Relaxed structures from a DFT study of SiCHCH2 adsorbed on Al-terminated θ-CuAl2(001)

They can include metastable forms and reference structures, such as a clean host or a free molecule. Learned potentials proposed many of the starting structures, and made any amorphous part.

A slab (Al64C2Cu24H3Si), relaxed in rev-vdW-DF2 with the first 48 atoms held:
94
Lattice="12.0884 0 0 0 12.0884 0 0 0 22.5" pbc="T T F"
Al 3.979 0.957 6
Al 10.023 0.957 6
Al 0.957 2.065 6
Al 7.001 2.065 6
Al 5.088 3.979 6
Al 11.132 3.979 6
Al 2.065 5.088 6
Al 8.11 5.088 6
Al 3.979 7.001 6
Al 10.023 7.001 6
Al 0.957 8.11 6
Al 7.001 8.11 6
Al 5.088 10.023 6
Al 11.132 10.023 6
Al 2.065 11.132 6
Al 8.11 11.132 6
Cu 0 0 7.218
Cu 6.044 0 7.218
Cu 3.022 3.022 7.218
Cu 9.066 3.022 7.218
Cu 0 6.044 7.218
Cu 6.044 6.044 7.218
Cu 3.022 9.066 7.218
Cu 9.066 9.066 7.218
Al 2.065 0.957 8.435
Al 8.11 0.957 8.435
Al 5.088 2.065 8.435
Al 11.132 2.065 8.435
Al 0.957 3.979 8.435
Al 7.001 3.979 8.435
Al 3.979 5.088 8.435
Al 10.023 5.088 8.435
Al 2.065 7.001 8.435
Al 8.11 7.001 8.435
Al 5.088 8.11 8.435
Al 11.132 8.11 8.435
Al 0.957 10.023 8.435
Al 7.001 10.023 8.435
Al 3.979 11.132 8.435
Al 10.023 11.132 8.435
Cu 0 0 9.653
Cu 6.044 0 9.653
Cu 3.022 3.022 9.653
Cu 9.066 3.022 9.653
Cu 0 6.044 9.653
Cu 6.044 6.044 9.653
Cu 3.022 9.066 9.653
Cu 9.066 9.066 9.653
Al 9.991 0.952 10.764
Al 0.957 2.051 10.812
Al 5.114 3.946 10.754
Al 11.148 3.958 10.824
Al 2.088 5.069 10.83
Al 8.123 5.126 10.794
Al 3.982 6.98 10.823
Al 10.027 7.017 10.823
Al 0.947 8.115 10.831
Al 6.989 8.155 10.763
Al 11.137 10.028 10.837
Al 8.092 11.137 10.818
Al 2.085 11.157 10.792
Al 4.015 0.961 10.92
Al 7.006 2.04 10.924
Al 5.084 10.06 10.863
Cu 6.073 0.025 12.131
Cu 9.051 3.074 12.115
Cu 0.016 6.02 12.138
Cu 6.051 6.105 12.098
Cu 3.026 8.997 12.118
Cu 9.11 9.117 12.134
Cu 12.041 12.079 12.1
Cu 3.043 2.975 12.157
Al 6.865 3.972 12.989
Al 5.26 8.268 13.029
Al 9.865 11.351 13.037
Al 1.986 0.946 13.125
Al 11.063 2.033 13.135
Al 0.879 3.87 13.088
Al 9.938 5.206 13.071
Al 2.183 6.842 13.081
Al 8.087 7.081 13.132
Al 11.209 8.138 13.114
Al 0.944 10.021 13.121
Al 4.074 5.003 13.152
Al 3.679 11.025 13.251
Al 7.247 10.102 13.382
Al 8.088 1.215 13.532
Al 5.012 2.055 13.457
Si 5.647 11.594 14.505
C 5.744 1.261 15.204
C 7.226 1.644 15.319
H 7.371 2.704 15.601
H 7.744 1.033 16.084
H 5.133 1.412 16.111

A slab (Al64C2Cu24H3Si), relaxed in rev-vdW-DF2 with the first 48 atoms held:
94
Lattice="12.0884 0 0 0 12.0884 0 0 0 22.5" pbc="T T F"
Al 3.979 0.957 6
Al 10.023 0.957 6
Al 0.957 2.065 6
Al 7.001 2.065 6
Al 5.088 3.979 6
Al 11.132 3.979 6
Al 2.065 5.088 6
Al 8.11 5.088 6
Al 3.979 7.001 6
Al 10.023 7.001 6
Al 0.957 8.11 6
Al 7.001 8.11 6
Al 5.088 10.023 6
Al 11.132 10.023 6
Al 2.065 11.132 6
Al 8.11 11.132 6
Cu 0 0 7.218
Cu 6.044 0 7.218
Cu 3.022 3.022 7.218
Cu 9.066 3.022 7.218
Cu 0 6.044 7.218
Cu 6.044 6.044 7.218
Cu 3.022 9.066 7.218
Cu 9.066 9.066 7.218
Al 2.065 0.957 8.435
Al 8.11 0.957 8.435
Al 5.088 2.065 8.435
Al 11.132 2.065 8.435
Al 0.957 3.979 8.435
Al 7.001 3.979 8.435
Al 3.979 5.088 8.435
Al 10.023 5.088 8.435
Al 2.065 7.001 8.435
Al 8.11 7.001 8.435
Al 5.088 8.11 8.435
Al 11.132 8.11 8.435
Al 0.957 10.023 8.435
Al 7.001 10.023 8.435
Al 3.979 11.132 8.435
Al 10.023 11.132 8.435
Cu 0 0 9.653
Cu 6.044 0 9.653
Cu 3.022 3.022 9.653
Cu 9.066 3.022 9.653
Cu 0 6.044 9.653
Cu 6.044 6.044 9.653
Cu 3.022 9.066 9.653
Cu 9.066 9.066 9.653
Al 3.974 0.909 10.814
Al 10.052 0.983 10.846
Al 6.999 2.083 10.803
Al 11.146 3.937 10.835
Al 5.108 3.977 10.812
Al 2.076 5.09 10.787
Al 8.108 5.114 10.789
Al 3.951 6.992 10.793
Al 0.932 8.099 10.846
Al 6.991 8.119 10.807
Al 5.093 10.004 10.812
Al 11.152 10.023 10.803
Al 2.047 11.109 10.85
Al 8.148 11.171 10.82
Al 0.957 2.088 10.885
Al 10.028 7.013 10.856
Cu 0.002 5.963 12.048
Cu 3.11 2.974 12.105
Cu 9.063 3.057 12.101
Cu 6.027 6.062 12.111
Cu 9.077 9.086 12.136
Cu 6.073 12.074 12.117
Cu 0.022 0.046 12.164
Cu 2.971 9.02 12.159
Al 3.949 5.233 13.038
Al 2.201 0.861 13.091
Al 8.153 0.957 13.101
Al 5.214 2.097 13.092
Al 7.008 4.01 13.127
Al 9.855 5.187 13.097
Al 8.036 7.056 13.135
Al 5.092 8.142 13.105
Al 0.817 9.935 13.079
Al 6.964 9.979 13.086
Al 4.013 11.08 13.137
Al 10.018 11.186 13.117
Al 11.092 2.123 13.187
Al 1.46 4.191 13.316
Al 1.945 7.06 13.33
Al 11.032 8.094 13.34
Si 11.931 5.962 14.482
C 11.569 2.957 14.987
C 0.423 4.181 15.004
H 12.061 2.139 15.547
H 10.605 3.148 15.497
H 1.002 4.266 15.937

A slab (Al64C2Cu24H3Si), relaxed in rev-vdW-DF2 with the first 48 atoms held:
94
Lattice="12.0884 0 0 0 12.0884 0 0 0 22.5" pbc="T T F"
Al 3.979 0.957 6
Al 10.023 0.957 6
Al 0.957 2.065 6
Al 7.001 2.065 6
Al 5.088 3.979 6
Al 11.132 3.979 6
Al 2.065 5.088 6
Al 8.11 5.088 6
Al 3.979 7.001 6
Al 10.023 7.001 6
Al 0.957 8.11 6
Al 7.001 8.11 6
Al 5.088 10.023 6
Al 11.132 10.023 6
Al 2.065 11.132 6
Al 8.11 11.132 6
Cu 0 0 7.218
Cu 6.044 0 7.218
Cu 3.022 3.022 7.218
Cu 9.066 3.022 7.218
Cu 0 6.044 7.218
Cu 6.044 6.044 7.218
Cu 3.022 9.066 7.218
Cu 9.066 9.066 7.218
Al 2.065 0.957 8.435
Al 8.11 0.957 8.435
Al 5.088 2.065 8.435
Al 11.132 2.065 8.435
Al 0.957 3.979 8.435
Al 7.001 3.979 8.435
Al 3.979 5.088 8.435
Al 10.023 5.088 8.435
Al 2.065 7.001 8.435
Al 8.11 7.001 8.435
Al 5.088 8.11 8.435
Al 11.132 8.11 8.435
Al 0.957 10.023 8.435
Al 7.001 10.023 8.435
Al 3.979 11.132 8.435
Al 10.023 11.132 8.435
Cu 0 0 9.653
Cu 6.044 0 9.653
Cu 3.022 3.022 9.653
Cu 9.066 3.022 9.653
Cu 0 6.044 9.653
Cu 6.044 6.044 9.653
Cu 3.022 9.066 9.653
Cu 9.066 9.066 9.653
Al 10.005 0.957 10.817
Al 0.901 2.118 10.763
Al 6.992 2.07 10.793
Al 5.095 3.971 10.829
Al 11.112 3.988 10.816
Al 8.116 5.078 10.831
Al 3.968 6.974 10.791
Al 10.022 6.979 10.816
Al 7.005 8.085 10.833
Al 5.125 9.966 10.762
Al 11.146 9.985 10.814
Al 2.083 11.146 10.801
Al 8.114 11.145 10.837
Al 4.014 0.974 10.878
Al 2.083 5.062 10.887
Al 0.974 8.075 10.854
Cu 3.047 2.987 12.064
Cu 9.059 3.033 12.113
Cu 6.083 6.02 12.127
Cu 3.007 9.065 12.137
Cu 9.057 9.069 12.125
Cu 6.037 12.063 12.132
Cu 12.064 12.061 12.116
Cu 0.055 5.998 12.167
Al 2.012 0.923 12.989
Al 3.945 11.143 12.985
Al 8.086 0.989 13.144
Al 11.119 2.071 13.092
Al 6.931 3.862 13.069
Al 10.035 5.086 13.137
Al 2.24 6.88 13.078
Al 8.189 6.953 13.105
Al 5.043 8.049 13.147
Al 11.104 8.059 13.144
Al 0.842 9.918 13.059
Al 6.907 9.915 13.076
Al 9.932 11.203 13.083
Al 0.872 3.914 13.323
Al 4.181 5.063 13.339
Al 5.186 1.948 13.403
Si 2.996 3.228 14.481
C 3.173 0.296 14.698
C 3.922 1.606 14.954
H 3.781 11.518 15.077
H 2.235 0.156 15.28
H 4.36 1.669 15.965

A slab (Al64C2Cu24H3Si), relaxed in rev-vdW-DF2 with the first 48 atoms held:
94
Lattice="12.0884 0 0 0 12.0884 0 0 0 22.5" pbc="T T F"
Al 3.979 0.957 6
Al 10.023 0.957 6
Al 0.957 2.065 6
Al 7.001 2.065 6
Al 5.088 3.979 6
Al 11.132 3.979 6
Al 2.065 5.088 6
Al 8.11 5.088 6
Al 3.979 7.001 6
Al 10.023 7.001 6
Al 0.957 8.11 6
Al 7.001 8.11 6
Al 5.088 10.023 6
Al 11.132 10.023 6
Al 2.065 11.132 6
Al 8.11 11.132 6
Cu 0 0 7.218
Cu 6.044 0 7.218
Cu 3.022 3.022 7.218
Cu 9.066 3.022 7.218
Cu 0 6.044 7.218
Cu 6.044 6.044 7.218
Cu 3.022 9.066 7.218
Cu 9.066 9.066 7.218
Al 2.065 0.957 8.435
Al 8.11 0.957 8.435
Al 5.088 2.065 8.435
Al 11.132 2.065 8.435
Al 0.957 3.979 8.435
Al 7.001 3.979 8.435
Al 3.979 5.088 8.435
Al 10.023 5.088 8.435
Al 2.065 7.001 8.435
Al 8.11 7.001 8.435
Al 5.088 8.11 8.435
Al 11.132 8.11 8.435
Al 0.957 10.023 8.435
Al 7.001 10.023 8.435
Al 3.979 11.132 8.435
Al 10.023 11.132 8.435
Cu 0 0 9.653
Cu 6.044 0 9.653
Cu 3.022 3.022 9.653
Cu 9.066 3.022 9.653
Cu 0 6.044 9.653
Cu 6.044 6.044 9.653
Cu 3.022 9.066 9.653
Cu 9.066 9.066 9.653
Al 3.976 0.951 10.792
Al 10.006 0.957 10.802
Al 0.946 2.071 10.814
Al 11.142 3.955 10.808
Al 2.091 5.079 10.815
Al 8.083 5.055 10.814
Al 3.973 6.97 10.811
Al 9.994 6.973 10.803
Al 0.953 8.11 10.839
Al 6.987 8.127 10.791
Al 5.1 10.008 10.796
Al 2.071 11.131 10.812
Al 8.112 11.164 10.805
Al 5.103 3.962 10.901
Al 11.129 10.024 10.855
Al 6.995 2.072 10.955
Cu 6.042 0.011 12.1
Cu 3.027 3.002 12.122
Cu 0.024 6.042 12.123
Cu 6.041 6.046 12.098
Cu 3.024 9.024 12.128
Cu 9.071 9.094 12.129
Cu 12.074 12.074 12.13
Cu 9.059 2.991 12.153
Al 2.091 0.89 13.084
Al 11.158 2.069 13.123
Al 0.936 3.945 13.116
Al 10.052 5.132 13.082
Al 2.227 6.824 13.06
Al 8.133 7.03 13.08
Al 5.12 8.114 13.116
Al 11.164 8.137 13.106
Al 0.932 9.979 13.113
Al 6.963 10.009 13.1
Al 3.966 11.105 13.094
Al 9.833 11.343 13.051
Al 4.871 1.852 13.315
Al 7.421 4.351 13.396
Al 4.058 4.951 13.413
Al 7.926 1.076 13.518
Si 5.658 3.887 15.003
C 5.66 2.036 15.229
C 7.008 1.333 15.32
H 6.889 0.306 15.713
H 4.872 1.633 15.888
H 7.71 1.857 15.993

A slab (Al64C2Cu24H3Si), relaxed in rev-vdW-DF2 with the first 48 atoms held:
94
Lattice="12.0884 0 0 0 12.0884 0 0 0 22.5" pbc="T T F"
Al 3.979 0.957 6
Al 10.023 0.957 6
Al 0.957 2.065 6
Al 7.001 2.065 6
Al 5.088 3.979 6
Al 11.132 3.979 6
Al 2.065 5.088 6
Al 8.11 5.088 6
Al 3.979 7.001 6
Al 10.023 7.001 6
Al 0.957 8.11 6
Al 7.001 8.11 6
Al 5.088 10.023 6
Al 11.132 10.023 6
Al 2.065 11.132 6
Al 8.11 11.132 6
Cu 0 0 7.218
Cu 6.044 0 7.218
Cu 3.022 3.022 7.218
Cu 9.066 3.022 7.218
Cu 0 6.044 7.218
Cu 6.044 6.044 7.218
Cu 3.022 9.066 7.218
Cu 9.066 9.066 7.218
Al 2.065 0.957 8.435
Al 8.11 0.957 8.435
Al 5.088 2.065 8.435
Al 11.132 2.065 8.435
Al 0.957 3.979 8.435
Al 7.001 3.979 8.435
Al 3.979 5.088 8.435
Al 10.023 5.088 8.435
Al 2.065 7.001 8.435
Al 8.11 7.001 8.435
Al 5.088 8.11 8.435
Al 11.132 8.11 8.435
Al 0.957 10.023 8.435
Al 7.001 10.023 8.435
Al 3.979 11.132 8.435
Al 10.023 11.132 8.435
Cu 0 0 9.653
Cu 6.044 0 9.653
Cu 3.022 3.022 9.653
Cu 9.066 3.022 9.653
Cu 0 6.044 9.653
Cu 6.044 6.044 9.653
Cu 3.022 9.066 9.653
Cu 9.066 9.066 9.653
Al 3.969 0.921 10.775
Al 10.032 0.936 10.818
Al 0.961 2.065 10.821
Al 6.997 2.065 10.826
Al 5.099 3.966 10.797
Al 11.148 3.962 10.822
Al 2.096 5.143 10.771
Al 8.108 5.097 10.821
Al 10.003 7.007 10.81
Al 6.978 8.114 10.758
Al 5.066 10.017 10.811
Al 11.146 10.001 10.795
Al 8.134 11.116 10.843
Al 3.981 7.05 10.911
Al 0.964 8.104 10.872
Al 2.067 11.101 10.894
Cu 3.027 3.014 12.088
Cu 9.073 3.024 12.129
Cu 6.02 6.041 12.147
Cu 12.05 6.043 12.112
Cu 2.993 9.045 12.136
Cu 9.012 9.07 12.127
Cu 0.043 12.078 12.144
Cu 6.147 12.058 12.113
Al 3.87 5.128 12.981
Al 6.742 9.72 13.026
Al 2.165 0.923 13.067
Al 8.252 0.885 13.09
Al 5.066 2.017 13.127
Al 11.197 2.118 13.099
Al 6.924 3.884 13.082
Al 0.958 3.983 13.089
Al 9.933 5.154 13.083
Al 8.068 7.009 13.132
Al 11.118 8.17 13.072
Al 10.078 11.087 13.151
Al 4.21 11.296 13.267
Al 1.849 6.979 13.376
Al 0.844 10.06 13.367
Al 4.852 7.842 13.611
Si 2.986 9.687 14.535
C 3.629 8.045 15.246
C 2.405 7.119 15.318
H 2.655 6.113 15.699
H 1.603 7.527 15.96
H 4.184 8.166 16.193
